Relaxed crystal structures

Ho3Cd8 (R-3m), relaxed in r2SCAN:
{"group": "R-3m", "cell": {"a": 4.863, "c": 37.442}, "sites": [["Ho", "3a", 0, 0, 0], ["Ho", "6c", 0, 0, 0.4531], ["Cd", "6c", 0, 0, 0.0822], ["Cd", "6c", 0, 0, 0.1605], ["Cd", "6c", 0, 0, 0.28], ["Cd", "6c", 0, 0, 0.367]]}

BaRhCd (C2/m), relaxed in r2SCAN:
{"group": "C2/m", "cell": {"a": 13.447, "b": 4.518, "c": 5.661, "beta": 100.26}, "sites": [["Ba", "4i", 0.1267, 0, 0.3423], ["Rh", "4i", 0.2171, 0, 0.9118], ["Cd", "4i", 0.4112, 0, 0.1587]]}

BaRhCd (Pnma), relaxed in r2SCAN:
{"group": "Pnma", "cell": {"a": 7.779, "b": 4.449, "c": 8.752}, "sites": [["Ba", "4c", 0.0254, 0.25, 0.6754], ["Rh", "4c", 0.2808, 0.25, 0.368], ["Cd", "4c", 0.136, 0.25, 0.0579]]}

Ba2Cd6Sn3 (P-62m), relaxed in r2SCAN:
{"group": "P-62m", "cell": {"a": 8.736, "c": 4.798}, "sites": [["Ba", "2c", "1/3", "2/3", 0], ["Cd", "3f", 0.1878, 0, 0], ["Cd", "3g", 0.7084, 0, 0.5], ["Sn", "3g", 0.3696, 0, 0.5]]}

La2Cd6Sn3 (P-62m), relaxed in r2SCAN:
{"group": "P-62m", "cell": {"a": 8.577, "c": 4.489}, "sites": [["La", "2c", "1/3", "2/3", 0], ["Cd", "3f", 0.1926, 0, 0], ["Cd", "3g", 0.7263, 0, 0.5], ["Sn", "3g", 0.3987, 0, 0.5]]}

Sc2Cd3In3 (Pmmm), relaxed in r2SCAN:
{"group": "Pmmm", "cell": {"a": 4.437, "b": 4.504, "c": 8.715}, "sites": [["Sc", "2q", 0, 0, 0.2524], ["Cd", "1e", 0, 0.5, 0], ["Cd", "2t", 0.5, 0.5, 0.2439], ["In", "1b", 0.5, 0, 0], ["In", "1d", 0.5, 0, 0.5], ["In", "1g", 0, 0.5, 0.5]]}

NaBa4Cd3 (Pmmm), relaxed in r2SCAN:
{"group": "Pmmm", "cell": {"a": 4.312, "b": 6.099, "c": 12.247}, "sites": [["Na", "1a", 0, 0, 0], ["Ba", "1f", 0.5, 0.5, 0], ["Ba", "1h", 0.5, 0.5, 0.5], ["Ba", "2s", 0.5, 0, 0.2668], ["Cd", "1c", 0, 0, 0.5], ["Cd", "2r", 0, 0.5, 0.2442]]}

NaBa4Cd3 (P4/mmm), relaxed in r2SCAN:
{"group": "P4/mmm", "cell": {"a": 4.261, "c": 18.272}, "sites": [["Na", "1a", 0, 0, 0], ["Ba", "2h", 0.5, 0.5, 0.1588], ["Ba", "2h", 0.5, 0.5, 0.384], ["Cd", "2g", 0, 0, 0.2664], ["Cd", "1b", 0, 0, 0.5]]}
